Relaxed structures: Pnma YScO3(100) on Pnma NaMgF3(001)

1 cell of YScO3(100) on 1 of NaMgF3(001), with [001] along [100]; the film is strained by +0.5% and −4.3% in the plane and +1.6% along its normal. The learned potential PET-MAD placed the film on the substrate, for up to three pairs of terminations. DFT then relaxed up to 6 Å on each side of the interface, with the rest of the substrate held and the rest of the film rigid, and the same atoms of each slab alone.

The interface (42 F, 14 Mg, 14 Na, 42 O, 14 Sc and 14 Y atoms), relaxed in r2SCAN+rVV10:
140
Lattice="5.4421 0 0 0 7.5526 0 0 0 51.2" pbc="T T F"
F 1.721 0.077 6.692
F 1.722 3.705 6.695
F 5.167 5.665 7.019
Na 2.756 5.667 7.197
Na 2.773 1.891 7.464
F 5.143 1.89 7.612
Mg 0.093 3.841 7.645
Mg 0.093 7.49 7.644
F 3.807 4.049 8.602
F 3.809 7.284 8.603
F 0.989 4.088 9.314
F 0.989 7.242 9.314
F 2.502 1.889 9.718
Mg 2.701 0.003 10.233
Mg 2.701 3.776 10.233
Na 5.118 5.665 10.236
Na 0.245 1.887 10.309
F 2.881 5.666 10.721
F 4.317 0.378 11.311
F 4.317 3.399 11.31
F 1.62 0.381 11.856
F 1.62 3.396 11.856
F 0.173 5.664 12.396
Na 3.017 1.888 12.831
Mg 0 0 12.905
Mg 0 3.776 12.905
Na 2.425 5.664 12.979
F 5.269 1.888 13.414
F 3.822 4.157 13.953
F 3.822 7.172 13.953
F 1.101 4.157 14.491
F 1.101 7.172 14.491
F 2.548 1.888 15.03
Mg 2.721 0 15.539
Mg 2.721 3.776 15.539
Na 5.146 5.664 15.465
Na 0.296 1.888 15.613
F 2.894 5.664 16.048
F 4.341 0.381 16.587
F 4.341 3.396 16.587
F 1.62 0.381 17.125
F 1.62 3.396 17.125
F 0.173 5.664 17.664
Na 3.017 1.888 18.099
Mg 0 0 18.173
Mg 0 3.776 18.173
Na 2.425 5.664 18.247
F 5.269 1.888 18.683
F 3.777 4.046 19.19
F 3.776 7.283 19.19
F 1.083 4.155 19.773
F 1.082 7.174 19.773
F 2.434 1.888 20.568
Mg 2.721 3.813 20.828
Mg 2.721 7.515 20.828
Na 0.168 1.887 20.896
Na 5.279 5.663 20.937
F 3.023 5.664 21.189
F 4.313 0.39 21.932
F 4.314 3.385 21.932
F 1.597 3.842 22.456
F 1.597 7.486 22.456
Na 2.698 1.888 23.203
F 4.967 5.664 23.218
Mg 5.404 3.816 23.576
Na 2.642 5.663 23.61
Mg 5.404 7.511 23.576
F 0.409 1.888 23.726
F 3.764 0.551 24.628
F 3.765 3.224 24.628
O 0.812 4.078 25.353
O 0.812 7.25 25.353
O 3.358 5.663 25.905
Y 5.35 1.887 26.045
Sc 2.585 3.847 26.338
Sc 2.585 7.48 26.337
O 2.01 1.887 26.624
Y 5.386 5.664 26.689
O 4.311 0.476 27.457
O 4.311 3.298 27.457
O 1.634 4.255 28.127
O 1.634 7.071 28.126
Y 2.748 1.887 28.809
O 4.644 5.663 28.874
Sc 5.361 3.779 29.224
Sc 5.361 7.548 29.224
O 0.643 1.887 29.531
Y 2.572 5.664 29.617
O 3.664 0.475 30.323
O 3.665 3.296 30.324
O 0.94 4.249 31.02
O 0.94 7.076 31.02
Y 5.305 1.887 31.725
O 3.37 5.663 31.77
Sc 2.656 0 32.113
Sc 2.655 3.774 32.113
O 1.94 1.887 32.458
Y 0.005 5.664 32.502
O 4.369 0.475 33.208
O 4.37 3.299 33.209
O 1.651 4.247 33.923
O 1.647 7.076 33.921
Y 2.726 1.888 34.627
O 4.661 5.663 34.672
Sc 5.376 3.775 35.015
Sc 5.376 7.551 35.016
O 0.649 1.886 35.36
Y 2.584 5.663 35.404
O 3.661 0.474 36.11
O 3.662 3.299 36.111
O 0.94 4.249 36.824
O 0.94 7.076 36.824
Y 5.305 1.887 37.529
O 3.37 5.663 37.574
Sc 2.656 0 37.917
Sc 2.655 3.774 37.918
O 1.94 1.887 38.262
Y 0.005 5.664 38.306
O 4.369 0.475 39.012
O 4.37 3.299 39.013
O 1.64 4.257 39.688
O 1.638 7.068 39.686
Y 2.744 1.888 40.397
O 4.684 5.664 40.542
Sc 5.414 0.016 40.816
Sc 5.414 3.758 40.816
O 0.685 1.887 41.19
Y 2.538 5.663 41.22
O 3.669 0.462 41.862
O 3.669 3.312 41.863
O 1.056 4.256 42.55
O 1.055 7.071 42.549
Y 0.027 1.89 43.456
O 3.165 5.666 43.487
Sc 2.83 0.127 43.641
Sc 2.832 3.649 43.643
Y 5.294 5.664 43.868
O 2.034 1.889 44.171
O 4.628 0.153 44.524
O 4.627 3.621 44.527

The strained slab of Pnma YScO3(100) alone (42 O, 14 Sc and 14 Y atoms), relaxed in r2SCAN+rVV10:
70
Lattice="5.4421 0 0 0 7.5526 0 0 0 33.6" pbc="T T F"
O 0.681 3.931 7.292
O 0.681 7.395 7.289
O 3.275 5.662 7.648
Y 0.012 1.886 7.935
Sc 2.476 3.903 8.169
Sc 2.475 7.422 8.168
O 2.152 1.886 8.309
Y 5.28 5.664 8.369
O 4.249 0.474 9.259
O 4.249 3.296 9.26
O 1.631 7.086 9.948
O 1.634 4.234 9.951
Y 2.763 1.886 10.587
O 4.616 5.661 10.629
Sc 5.331 3.789 10.999
Sc 5.331 7.533 10.999
O 0.619 1.885 11.26
Y 2.557 5.662 11.421
O 3.66 0.478 12.121
O 3.662 3.291 12.123
O 0.93 4.247 12.804
O 0.93 7.075 12.804
Y 5.295 1.885 13.509
O 3.36 5.661 13.554
Sc 2.645 3.772 13.898
Sc 2.645 7.55 13.898
O 1.929 1.885 14.242
Y 5.437 5.662 14.286
O 4.359 0.473 14.992
O 4.36 3.297 14.993
O 1.641 4.246 15.708
O 1.637 7.074 15.706
Y 2.715 1.886 16.412
O 4.65 5.661 16.456
Sc 5.366 3.773 16.799
Sc 5.365 7.549 16.8
O 0.639 1.885 17.145
Y 2.574 5.662 17.189
O 3.651 0.473 17.894
O 3.651 3.297 17.895
O 0.93 4.247 18.608
O 0.93 7.075 18.608
Y 5.295 1.885 19.313
O 3.36 5.661 19.358
Sc 2.645 3.772 19.702
Sc 2.645 7.55 19.702
O 1.929 1.885 20.046
Y 5.437 5.662 20.091
O 4.359 0.473 20.797
O 4.36 3.297 20.797
O 1.629 4.255 21.472
O 1.627 7.066 21.47
Y 2.734 1.887 22.182
O 4.674 5.662 22.327
Sc 5.404 0.014 22.601
Sc 5.403 3.757 22.6
O 0.675 1.886 22.974
Y 2.527 5.662 23.005
O 3.659 0.46 23.646
O 3.659 3.31 23.647
O 1.046 4.254 24.334
O 1.045 7.069 24.333
Y 0.016 1.888 25.24
O 3.154 5.664 25.271
Sc 2.82 0.125 25.425
Sc 2.821 3.648 25.427
Y 5.284 5.662 25.652
O 2.023 1.887 25.956
O 4.618 0.151 26.308
O 4.617 3.62 26.312
